Relaxed crystal structures

Rb2CaCuF6 (P4/mmm), relaxed in r2SCAN:
{"group": "P4/mmm", "cell": {"a": 5.892, "c": 4.478}, "sites": [["Rb", "2e", 0, 0.5, 0.5], ["Ca", "1a", 0, 0, 0], ["Cu", "1c", 0.5, 0.5, 0], ["F", "1b", 0, 0, 0.5], ["F", "1d", 0.5, 0.5, 0.5], ["F", "4j", 0.2664, 0.2664, 0]]}

RbLaCu2O4 (P4/mmm), relaxed in r2SCAN:
{"group": "P4/mmm", "cell": {"a": 3.919, "c": 7.642}, "sites": [["La", "1c", 0.5, 0.5, 0], ["Rb", "1d", 0.5, 0.5, 0.5], ["Cu", "2g", 0, 0, 0.2191], ["O", "4i", 0, 0.5, 0.2053]]}

Rb2AgCuF6 (P4/mmm), relaxed in r2SCAN:
{"group": "P4/mmm", "cell": {"a": 6.009, "c": 4.21}, "sites": [["Rb", "2e", 0, 0.5, 0.5], ["Ag", "1a", 0, 0, 0], ["Cu", "1c", 0.5, 0.5, 0], ["F", "1b", 0, 0, 0.5], ["F", "1d", 0.5, 0.5, 0.5], ["F", "4j", 0.2753, 0.2753, 0]]}

RbKCu2F6 (P4/m), relaxed in r2SCAN:
{"group": "P4/m", "cell": {"a": 5.916, "c": 3.916}, "sites": [["K", "1b", 0, 0, 0.5], ["Rb", "1d", 0.5, 0.5, 0.5], ["Cu", "2e", 0, 0.5, 0], ["F", "2f", 0, 0.5, 0.5], ["F", "4j", 0.2192, 0.7306, 0]]}

RbCuCl3 (I4/mcm), relaxed in r2SCAN:
{"group": "I4/mcm", "cell": {"a": 7.213, "c": 9.436}, "sites": [["Rb", "4a", 0, 0, 0.25], ["Cu", "4d", 0, 0.5, 0], ["Cl", "4b", 0, 0.5, 0.25], ["Cl", "8h", 0.2178, 0.7178, 0]]}

RbKCu2F6 (P4/m), relaxed in HSE06:
{"group": "P4/m", "cell": {"a": 6.044, "c": 3.929}, "sites": [["K", "1b", 0, 0, 0.5], ["Rb", "1d", 0.5, 0.5, 0.5], ["Cu", "2e", 0, 0.5, 0], ["F", "2f", 0, 0.5, 0.5], ["F", "4j", 0.2145, 0.7249, 0]]}
